Relaxed structures from a DFT study of an O vacancy holding one H in amorphous In-Ga-Zn oxide (In:Ga:Zn = 1:3:2)

They can include metastable forms and reference structures, such as a clean host or a free molecule. Learned potentials proposed many of the starting structures, and made any amorphous part.

A periodic cell (Ga36HIn12O95Zn24, charge +1), relaxed in HSE06:
168
Lattice="12.808 0 0 0 12.808 0 0 0 12.808" pbc="T T T"
Ga 4.902 7.822 0.004
Zn 3.203 10.51 0.032
O 0.479 2.784 0.182
O 1.534 9.653 0.228
Ga 4.798 4.777 0.329
Ga 1.842 7.847 0.301
O 10.499 1.614 0.575
O 7.746 12.52 0.569
O 9.961 4.515 0.816
O 10.335 7.81 0.797
O 4.775 9.487 0.822
In 1.615 0.964 0.857
O 7.775 2.245 0.88
Ga 8.086 10.797 0.907
O 5.071 0.318 1.14
O 5.112 6.406 1.196
O 2.608 11.955 1.439
O 5.451 3.541 1.534
O 12.074 10.672 1.529
In 10.906 12.445 1.544
Ga 6.771 0.857 1.599
O 7.931 7.036 1.641
Ga 10.081 2.939 1.806
Zn 9.645 6.147 1.823
Ga 0.508 3.575 1.944
O 2.417 7.686 2.048
O 2.142 2.621 2.101
O 9.489 10.873 2.11
O 0.121 0.3 2.286
In 10.856 9.182 2.326
O 7.049 10.298 2.337
Zn 0.936 11.271 2.337
Ga 6.419 6.679 2.526
Ga 4.045 12.387 2.495
Ga 5.365 9.579 2.627
O 0.729 5.195 2.704
O 11.714 3.045 2.809
In 3.956 3.049 2.917
O 12.404 7.985 2.923
Zn 7.028 3.51 2.974
Zn 2.463 5.986 3.107
O 10.244 0.652 3.257
O 8.912 2.986 3.282
Ga 1.332 8.454 3.322
O 6.964 0.824 3.414
O 5.737 8.034 3.515
O 4.484 10.936 3.494
O 3.817 0.983 3.678
O 3.921 4.971 3.717
O 10.089 5.892 3.677
O 6.942 5.433 3.838
Ga 8.289 10.436 3.769
O 1.355 10.18 3.863
O 9.573 9.112 3.964
Ga 8.677 1.081 4.104
In 12.178 1.125 4.064
In 12.294 6.306 4.165
O 5.599 3.054 4.33
Zn 10.603 3.824 4.475
O 1.621 7.145 4.616
Ga 8.564 5.791 4.785
Zn 5.551 1.197 4.946
O 1.115 1.937 4.942
O 8.688 11.952 4.946
Ga 5.205 4.794 5.098
O 12.114 12.016 5.054
Ga 2.636 1.046 5.178
O 7.059 9.988 5.173
Ga 0.798 11.055 5.416
O 12.046 4.834 5.542
O 4.148 8.832 5.526
O 11.295 2.247 5.64
Zn 6.077 8.347 5.562
Ga 9.839 8.436 5.63
O 2.352 12.065 5.551
O 11.536 7.782 5.672
In 4.052 10.807 5.662
O 9.241 4.467 5.843
O 8.403 1.615 5.882
O 8.396 7.291 5.888
Zn 10.479 11.645 5.944
Zn 0.327 3.329 6.09
O 5.617 12.325 6.074
Ga 7.279 11.506 6.171
In 2.927 7.311 6.268
O 3.968 1.502 6.352
O 6.493 4.592 6.432
O 4.255 5.728 6.446
Zn 7.836 3.328 6.667
O 9.904 9.945 6.716
Ga 10.03 1.712 6.808
O 0.622 10.019 6.887
Ga 12.583 8.373 7.021
O 1.823 3.815 7.229
Zn 10.671 4.952 7.151
O 1.048 7.093 7.395
O 6.41 7.868 7.476
O 10.458 0.104 7.566
Ga 4.296 0.193 7.612
O 3.783 11.248 7.846
Ga 8.102 7.101 7.897
H 1.849 0.604 8.017
O 9.942 6.537 7.979
O 7.697 11.341 7.96
O 9.566 2.931 8.107
In 5.458 5.01 8.148
Zn 0.884 5.29 8.088
O 3.409 8.137 8.124
O 12.087 4.156 8.22
Ga 9.11 10.213 8.336
O 2.557 0.974 8.557
Ga 2.431 2.889 8.626
Ga 5.083 7.937 8.743
O 11.891 8.818 8.675
O 6.855 3.089 8.773
Zn 0.402 10.487 8.896
O 5.374 0.605 9.006
O 7.337 5.84 9.031
O 4.123 3.472 9.101
O 8.848 8.57 9.107
Zn 1.813 7.791 9.208
Ga 10.562 7.684 9.258
Ga 10.321 0.18 9.388
Ga 8.464 2.669 9.51
Ga 3.532 10.306 9.456
Zn 6.972 12.349 9.471
Ga 5.444 2.323 9.649
Ga 12.114 3.158 9.718
O 4.908 6.327 9.729
O 9.996 11.163 9.685
O 5.111 9.418 9.81
O 1.862 9.594 9.793
O 1.528 5.976 9.9
O 8.606 0.806 9.999
O 1.173 2.949 10.026
O 11.414 1.466 10.179
In 1.549 12.593 10.489
Zn 3.291 5.88 10.793
Ga 6.883 6.149 10.796
O 11.136 6.902 10.78
Zn 12.791 5.732 11.037
O 11.494 4.242 11.104
Zn 6.462 9.784 11.141
O 3.423 11.442 11.08
O 8.762 3.192 11.239
O 6.373 11.677 11.153
O 5.846 1.889 11.366
Ga 9.982 10.571 11.447
O 8.623 6.112 11.566
O 11.515 9.616 11.639
O 6.447 7.83 11.737
In 4.782 0.145 11.784
O 2.8 1.177 11.827
Zn 2.12 3.083 11.772
Ga 9.804 4.705 11.775
O 6.061 4.819 11.776
O 3.302 7.498 12.008
Zn 11.988 1.56 12.103
In 8.848 1.025 12.172
O 8.443 9.759 12.202
Zn 6.929 3.243 12.318
O 3.22 4.568 12.259
Ga 11.578 7.888 12.26
O 10.207 12.16 12.276
O 0.327 12.691 12.282
Zn 0.05 10.742 12.482
O 0.334 6.983 12.554
Zn 8.376 7.718 12.705

A periodic cell (Ga36HIn12O95Zn24, charge +1), relaxed in r2SCAN:
168
Lattice="12.808 0 0 0 12.808 0 0 0 12.808" pbc="T T T"
O 0.543 2.853 0.202
Ga 1.852 7.869 0.312
O 1.62 9.708 0.287
Ga 4.815 4.838 0.379
O 10.525 1.661 0.471
O 7.793 12.549 0.571
In 1.574 0.995 0.817
O 10.377 7.751 0.755
O 4.821 9.578 0.787
O 9.802 4.457 0.944
Ga 8.136 10.812 0.869
O 7.824 2.28 0.962
O 5.147 0.347 1.169
O 5.152 6.485 1.197
O 12.081 10.632 1.311
O 2.653 12.014 1.39
In 10.946 12.453 1.379
O 5.45 3.571 1.565
Ga 6.848 0.858 1.669
O 7.98 7.108 1.693
Ga 9.976 2.806 1.875
Zn 9.636 6.121 1.905
Ga 0.496 3.584 1.994
O 2.402 7.661 2.067
O 9.541 10.889 2.081
Zn 0.984 11.145 2.099
O 0.099 0.24 2.16
O 2.101 2.602 2.175
In 10.884 9.18 2.252
O 7.085 10.346 2.31
Ga 6.449 6.737 2.548
Ga 4.057 12.433 2.493
Ga 5.395 9.634 2.603
O 11.69 3.04 2.8
O 0.717 5.184 2.802
In 3.935 3.044 2.946
O 10.15 0.781 3.026
Zn 6.994 3.525 3
O 12.339 7.914 2.956
Zn 2.446 6.002 3.159
Ga 1.264 8.41 3.312
O 8.851 3.008 3.413
O 6.964 0.825 3.48
O 5.743 8.094 3.523
O 4.497 10.968 3.479
O 3.817 0.986 3.727
O 3.913 4.997 3.713
O 1.303 10.167 3.737
Ga 8.34 10.468 3.732
O 10.045 5.798 3.772
In 12.134 1.11 3.938
O 6.902 5.452 3.857
O 9.578 9.095 3.911
Ga 8.69 1.102 4.152
In 12.241 6.19 4.218
O 5.572 3.074 4.395
Zn 10.523 3.795 4.548
O 1.574 7.173 4.673
O 1.065 1.892 4.899
Ga 8.499 5.717 4.89
O 8.767 11.993 4.913
O 12.069 11.995 4.925
Zn 5.525 1.222 5.004
Ga 5.166 4.863 5.1
Ga 2.581 1.004 5.206
O 7.13 10.022 5.164
Ga 0.762 11.038 5.282
O 11.146 2.14 5.493
O 2.323 12.006 5.495
Zn 6.133 8.387 5.564
Ga 9.748 8.406 5.578
O 4.206 8.89 5.576
O 12.04 4.719 5.709
O 11.389 7.592 5.658
In 4.121 10.884 5.651
O 8.27 7.301 5.882
Zn 10.517 11.615 5.941
O 8.356 1.575 5.986
O 9.176 4.415 5.991
O 5.66 12.365 6.038
Ga 7.322 11.574 6.138
Zn 0.339 3.175 6.151
In 2.917 7.465 6.31
O 3.867 1.49 6.424
O 6.45 4.693 6.44
O 4.177 5.821 6.451
Zn 7.663 3.274 6.633
O 0.449 9.946 6.731
O 9.926 9.9 6.675
Ga 10.037 1.666 6.829
Ga 12.513 8.221 6.889
O 1.859 3.787 7.276
Zn 10.699 4.882 7.303
O 1.095 7.157 7.424
O 6.327 7.907 7.529
O 10.492 0.039 7.557
H 12.65 2.066 7.71
Ga 4.132 0.238 7.763
O 3.788 11.249 7.829
Ga 8.001 7.086 7.91
O 7.747 11.339 7.926
O 9.801 6.461 7.989
In 5.351 5.125 8.139
Zn 1.041 5.324 8.058
O 10.015 2.883 8.24
O 3.327 8.408 8.244
Ga 9.138 10.189 8.301
Ga 2.56 2.776 8.589
O 7.112 2.991 8.619
O 11.787 8.647 8.555
O 2.615 0.906 8.724
O 12.134 4.617 8.71
Zn 0.234 10.105 8.685
Ga 5.023 8.037 8.825
O 5.463 0.605 8.959
O 4.275 3.444 9.034
Ga 12.293 2.8 9.103
O 7.239 5.827 9.067
O 8.793 8.567 9.11
Ga 10.448 7.584 9.263
Zn 1.778 7.883 9.318
Ga 10.41 0.14 9.404
Ga 3.477 10.364 9.431
Zn 7.041 12.36 9.417
Ga 8.685 2.689 9.483
Ga 5.657 2.33 9.55
O 10.136 11.09 9.618
O 4.791 6.407 9.734
O 1.676 9.866 9.822
O 8.705 0.798 9.944
O 1.541 6.059 9.909
O 5.04 9.487 9.94
O 1.278 2.788 10.046
O 11.562 1.386 10.164
In 1.914 0.381 10.572
Zn 12.597 5.515 10.638
Ga 6.88 6.157 10.843
O 11.094 6.832 10.759
Zn 3.236 5.984 10.866
O 3.463 11.613 11.017
Zn 6.521 9.809 11.145
O 6.507 11.704 11.138
O 8.743 3.185 11.249
O 6.064 1.893 11.288
O 11.401 4.146 11.308
Ga 10.057 10.51 11.4
O 11.596 9.538 11.511
O 8.604 6.112 11.606
O 6.476 7.856 11.728
In 4.956 0.201 11.817
Zn 2.131 3.267 11.813
O 6.039 4.812 11.786
Ga 9.758 4.699 11.898
O 3.039 1.434 12.027
Zn 11.79 2.355 11.957
O 3.32 7.638 11.988
O 0.611 12.573 12.003
In 8.852 1.03 12.115
Ga 11.647 7.807 12.217
O 8.5 9.74 12.183
Zn 0.182 10.695 12.249
O 10.214 12.134 12.174
Zn 6.961 3.27 12.38
O 3.2 4.724 12.358
O 0.42 6.986 12.462
Zn 8.432 7.725 12.731
Ga 4.928 7.898 12.8
Zn 3.252 10.616 12.77

A periodic cell (Ga36HIn12O95Zn24, charge +1), relaxed in HSE06:
168
Lattice="12.808 0 0 0 12.808 0 0 0 12.808" pbc="T T T"
Ga 4.928 7.889 0.004
O 0.546 2.848 0.218
Ga 1.847 7.873 0.319
O 1.619 9.709 0.287
Ga 4.828 4.839 0.382
O 10.525 1.665 0.49
O 7.789 12.535 0.559
In 1.561 0.991 0.822
O 10.383 7.766 0.761
O 4.825 9.57 0.789
O 7.801 2.257 0.912
Ga 8.148 10.812 0.879
O 9.794 4.463 0.952
O 5.152 0.325 1.157
O 5.165 6.481 1.205
O 12.079 10.636 1.33
O 2.648 12.021 1.392
In 10.946 12.451 1.402
O 5.443 3.572 1.571
Ga 6.848 0.85 1.65
O 7.979 7.113 1.7
Ga 9.999 2.828 1.876
Zn 9.638 6.132 1.908
Ga 0.503 3.576 2.009
O 2.379 7.653 2.073
O 9.547 10.883 2.086
Zn 0.986 11.15 2.107
O 0.095 0.244 2.166
O 2.107 2.6 2.172
In 10.893 9.181 2.256
O 7.097 10.339 2.315
Ga 4.057 12.43 2.482
Ga 6.455 6.739 2.559
Ga 5.405 9.638 2.599
O 11.696 3.032 2.804
O 0.704 5.174 2.822
In 3.936 3.043 2.938
Zn 6.989 3.522 3.016
O 12.327 7.912 2.978
O 10.167 0.757 3.052
Zn 2.431 5.998 3.176
Ga 1.252 8.402 3.318
O 8.855 2.993 3.387
O 6.971 0.841 3.457
O 5.743 8.099 3.517
O 4.5 10.969 3.466
O 3.813 0.985 3.708
O 3.894 4.976 3.725
O 1.285 10.157 3.736
Ga 8.349 10.459 3.735
O 10.05 5.794 3.773
In 12.135 1.106 3.946
O 6.911 5.455 3.864
O 9.601 9.104 3.918
Ga 8.691 1.099 4.141
In 12.23 6.189 4.225
O 5.556 3.067 4.388
Zn 10.518 3.788 4.56
O 1.575 7.179 4.68
O 1.067 1.884 4.889
Ga 8.509 5.726 4.888
O 8.757 11.987 4.908
O 12.079 12.004 4.939
Zn 5.517 1.207 4.985
Ga 5.145 4.843 5.108
Ga 2.579 0.992 5.185
O 7.156 10.003 5.17
Ga 0.762 11.035 5.276
O 11.163 2.142 5.501
O 2.323 11.997 5.475
Zn 6.118 8.399 5.565
Ga 9.758 8.415 5.583
O 4.195 8.908 5.572
In 4.117 10.893 5.639
O 12.035 4.723 5.709
O 11.39 7.59 5.669
O 8.296 7.298 5.892
Zn 10.513 11.623 5.934
O 8.375 1.583 5.966
O 9.166 4.418 5.983
O 5.666 12.339 6.001
Zn 0.35 3.184 6.131
Ga 7.323 11.559 6.132
In 2.922 7.474 6.302
O 3.857 1.462 6.405
O 4.175 5.838 6.441
O 6.407 4.652 6.455
Zn 7.675 3.279 6.658
O 0.451 9.941 6.717
O 9.939 9.906 6.678
Ga 10.043 1.666 6.823
Ga 12.527 8.217 6.883
O 1.845 3.78 7.291
Zn 10.691 4.87 7.316
O 1.106 7.154 7.412
O 6.325 7.903 7.523
O 10.49 0.044 7.562
H 12.663 2.024 7.729
Ga 4.115 0.24 7.76
O 3.781 11.258 7.817
Ga 8.002 7.095 7.915
O 7.756 11.342 7.918
O 9.79 6.444 8.011
In 5.33 5.141 8.134
Zn 1.032 5.325 8.073
O 10 2.875 8.23
O 3.328 8.423 8.222
Ga 9.15 10.204 8.298
O 11.8 8.644 8.544
Ga 2.558 2.777 8.601
O 7.133 2.994 8.633
O 12.134 4.593 8.721
Zn 0.236 10.116 8.661
O 2.627 0.912 8.75
Ga 5.016 8.033 8.811
O 5.489 0.617 8.889
O 4.279 3.441 9.002
Ga 12.328 2.785 9.108
O 7.207 5.859 9.075
O 8.808 8.575 9.084
Ga 10.454 7.592 9.247
Zn 1.783 7.888 9.296
Ga 10.409 0.155 9.403
Ga 3.477 10.36 9.409
Zn 7.039 12.367 9.407
Ga 5.656 2.326 9.508
Ga 8.698 2.679 9.494
O 10.13 11.106 9.63
O 4.743 6.409 9.699
O 1.681 9.879 9.794
O 1.528 6.075 9.914
O 5.032 9.483 9.921
O 8.714 0.8 9.972
O 1.292 2.792 10.056
O 11.552 1.402 10.169
In 1.944 0.368 10.591
Zn 12.58 5.529 10.639
O 11.097 6.863 10.751
Zn 3.221 5.987 10.876
Ga 6.901 6.162 10.858
O 3.476 11.615 11.016
Zn 6.501 9.811 11.14
O 6.484 11.706 11.119
O 6.01 1.895 11.252
O 8.748 3.188 11.25
O 11.398 4.169 11.343
Ga 10.054 10.527 11.41
O 11.586 9.555 11.524
O 8.615 6.12 11.615
O 6.466 7.855 11.728
In 4.959 0.198 11.82
Zn 2.144 3.251 11.84
O 6.049 4.828 11.795
Ga 9.75 4.697 11.912
O 3.034 1.42 12.049
Zn 11.786 2.374 11.968
O 3.32 7.629 12.012
O 0.625 12.575 11.997
In 8.87 1.027 12.137
Ga 11.641 7.822 12.214
O 8.501 9.75 12.188
O 10.218 12.136 12.207
Zn 6.945 3.248 12.329
Zn 0.176 10.702 12.267
O 3.221 4.712 12.355
O 0.408 7.006 12.477
Zn 8.434 7.734 12.741
Zn 3.25 10.613 12.773
